Relaxed surfaces of Ti2AlN (P63/mmc)

Miller indices refer to the conventional cell with roughly a = 3.0 Å, c = 13.6 Å. A slab's termination, or an adsorbate's site, needn't be the most stable one. Unless it was free, the lattice is the bulk crystal's, which may come from another functional.

A (0001) slab with H added as an adsorbate (Al6HN6Ti12), relaxed in RPBE with the first 15 atoms held:
25
Lattice="0 5.2179 0 -4.5188 2.6089 0 0 0 26.1746" pbc="T T F"
Al -3.013 1.739 6.094
Al 0 1.739 6.094
Al -1.506 4.348 6.094
Ti -1.506 0.87 8.349
Ti -3.013 3.479 8.349
Ti 0 3.479 8.349
N 0 0 9.534
N -1.506 2.609 9.534
N -3.013 5.218 9.534
Ti -3.013 1.739 10.706
Ti 0 1.739 10.706
Ti -1.506 4.348 10.706
Al -1.506 0.87 12.968
Al -3.013 3.479 12.968
Al 0 3.479 12.968
Ti 0 1.739 15.239
Ti -3.013 1.739 15.255
Ti -1.506 4.348 15.255
N 0 0.011 16.413
N -1.497 2.604 16.413
N -3.022 5.213 16.413
Ti -1.498 0.874 17.547
Ti -3.021 3.483 17.547
Ti 0 3.469 17.547
H 0 1.739 18.553

A (0001) slab with H added as an adsorbate (Al6HN6Ti12), relaxed in RPBE with the first 15 atoms held:
25
Lattice="0 5.2179 0 -4.5188 2.6089 0 0 0 26.1746" pbc="T T F"
Al -3.013 1.739 6.094
Al 0 1.739 6.094
Al -1.506 4.348 6.094
Ti -1.506 0.87 8.349
Ti -3.013 3.479 8.349
Ti 0 3.479 8.349
N 0 0 9.534
N -1.506 2.609 9.534
N -3.013 5.218 9.534
Ti -3.013 1.739 10.706
Ti 0 1.739 10.706
Ti -1.506 4.348 10.706
Al -1.506 0.87 12.968
Al -3.013 3.479 12.968
Al 0 3.479 12.968
Ti -2.996 1.73 15.245
Ti 0 1.759 15.245
Ti -1.523 4.339 15.245
N 0 0 16.336
N -1.506 2.609 16.445
N -3.013 5.218 16.445
Ti -1.458 0.842 17.563
Ti -3.061 3.451 17.563
Ti 0 3.534 17.563
H 0 0 18.73
